Relaxed crystal structures

ScCoAl5 (P4/mmm), relaxed in r2SCAN:
{"group": "P4/mmm", "cell": {"a": 4.103, "c": 6.632}, "sites": [["Sc", "1a", 0, 0, 0], ["Al", "4i", 0, 0.5, 0.3056], ["Al", "1c", 0.5, 0.5, 0], ["Co", "1b", 0, 0, 0.5]]}

ZrCoAl5 (P4/mmm), relaxed in PBEsol:
{"group": "P4/mmm", "cell": {"a": 4.077, "c": 6.658}, "sites": [["Zr", "1a", 0, 0, 0], ["Al", "4i", 0, 0.5, 0.3059], ["Al", "1c", 0.5, 0.5, 0], ["Co", "1b", 0, 0, 0.5]]}

LiNiAl5 (P4/mmm), relaxed in PBEsol:
{"group": "P4/mmm", "cell": {"a": 4.081, "c": 6.444}, "sites": [["Li", "1a", 0, 0, 0], ["Al", "4i", 0, 0.5, 0.2929], ["Al", "1c", 0.5, 0.5, 0], ["Ni", "1b", 0, 0, 0.5]]}

ScRhAl5 (P4/mmm), relaxed in PBEsol:
{"group": "P4/mmm", "cell": {"a": 4.181, "c": 6.693}, "sites": [["Sc", "1a", 0, 0, 0], ["Al", "4i", 0, 0.5, 0.2964], ["Al", "1c", 0.5, 0.5, 0], ["Rh", "1b", 0, 0, 0.5]]}

TiCoAl5 (P4/mmm), relaxed in r2SCAN:
{"group": "P4/mmm", "cell": {"a": 4.03, "c": 6.491}, "sites": [["Ti", "1a", 0, 0, 0], ["Al", "4i", 0, 0.5, 0.2995], ["Al", "1c", 0.5, 0.5, 0], ["Co", "1b", 0, 0, 0.5]]}

LiCo2Al4 (P4/mmm), relaxed in r2SCAN:
{"group": "P4/mmm", "cell": {"a": 4.025, "c": 5.781}, "sites": [["Li", "1a", 0, 0, 0], ["Al", "4i", 0, 0.5, 0.2649], ["Co", "1c", 0.5, 0.5, 0], ["Co", "1b", 0, 0, 0.5]]}

ZrNiAl5 (P4/mmm), relaxed in PBEsol:
{"group": "P4/mmm", "cell": {"a": 4.094, "c": 6.669}, "sites": [["Zr", "1a", 0, 0, 0], ["Al", "4i", 0, 0.5, 0.3033], ["Al", "1c", 0.5, 0.5, 0], ["Ni", "1b", 0, 0, 0.5]]}

ZrFeAl5 (P4/mmm), relaxed in r2SCAN:
{"group": "P4/mmm", "cell": {"a": 4.101, "c": 6.743}, "sites": [["Zr", "1a", 0, 0, 0], ["Al", "4i", 0, 0.5, 0.3072], ["Al", "1c", 0.5, 0.5, 0], ["Fe", "1b", 0, 0, 0.5]]}
